Relaxed crystal structures

Tb3As2S (Immm), relaxed in r2SCAN+rVV10:
{"group": "Immm", "cell": {"a": 4.05, "b": 5.719, "c": 12.118}, "sites": [["Tb", "2a", 0, 0, 0], ["Tb", "4i", 0, 0, 0.3334], ["As", "4j", 0.5, 0, 0.1668], ["S", "2d", 0.5, 0, 0.5]]}

Tb3As2S (C2/m), relaxed in r2SCAN+rVV10:
{"group": "C2/m", "cell": {"a": 7.01, "b": 12.139, "c": 6.997, "beta": 109.5}, "sites": [["S", "4g", 0, 0.1666, 0], ["As", "2b", 0, 0.5, 0], ["As", "2c", 0, 0, 0.5], ["As", "4h", 0, 0.6663, 0.5], ["Tb", "4i", 0.2494, 0, 0.2495], ["Tb", "8j", 0.2504, 0.3331, 0.2507]]}

Ti3C2S (P63/mmc), relaxed in r2SCAN+rVV10:
{"group": "P6_3/mmc", "cell": {"a": 3.158, "c": 16.127}, "sites": [["Ti", "2a", 0, 0, 0], ["Ti", "4f", "1/3", "2/3", 0.1435], ["C", "4f", "1/3", "2/3", 0.5781], ["S", "2b", 0, 0, 0.25]]}

Y3Te2S (P-3m1), relaxed in r2SCAN+rVV10:
{"group": "P-3m1", "cell": {"a": 4.138, "c": 10.568}, "sites": [["Y", "1a", 0, 0, 0], ["Y", "2d", "1/3", "2/3", 0.3683], ["Te", "2d", "1/3", "2/3", 0.8193], ["S", "1b", 0, 0, 0.5]]}

Y3Te2S (P-3m1), relaxed in vdW-DF-cx:
{"group": "P-3m1", "cell": {"a": 4.099, "c": 10.581}, "sites": [["Y", "1a", 0, 0, 0], ["Y", "2d", "1/3", "2/3", 0.3711], ["Te", "2d", "1/3", "2/3", 0.8179], ["S", "1b", 0, 0, 0.5]]}

Sc3N2S (P63/mmc), relaxed in r2SCAN+rVV10:
{"group": "P6_3/mmc", "cell": {"a": 3.294, "c": 16.878}, "sites": [["Sc", "2a", 0, 0, 0], ["Sc", "4f", "1/3", "2/3", 0.1447], ["N", "4f", "1/3", "2/3", 0.5783], ["S", "2b", 0, 0, 0.25]]}

Sc3N2S (P-3m1), relaxed in r2SCAN+rVV10:
{"group": "P-3m1", "cell": {"a": 3.298, "c": 8.406}, "sites": [["Sc", "1a", 0, 0, 0], ["Sc", "2d", "1/3", "2/3", 0.2906], ["N", "2d", "1/3", "2/3", 0.8429], ["S", "1b", 0, 0, 0.5]]}
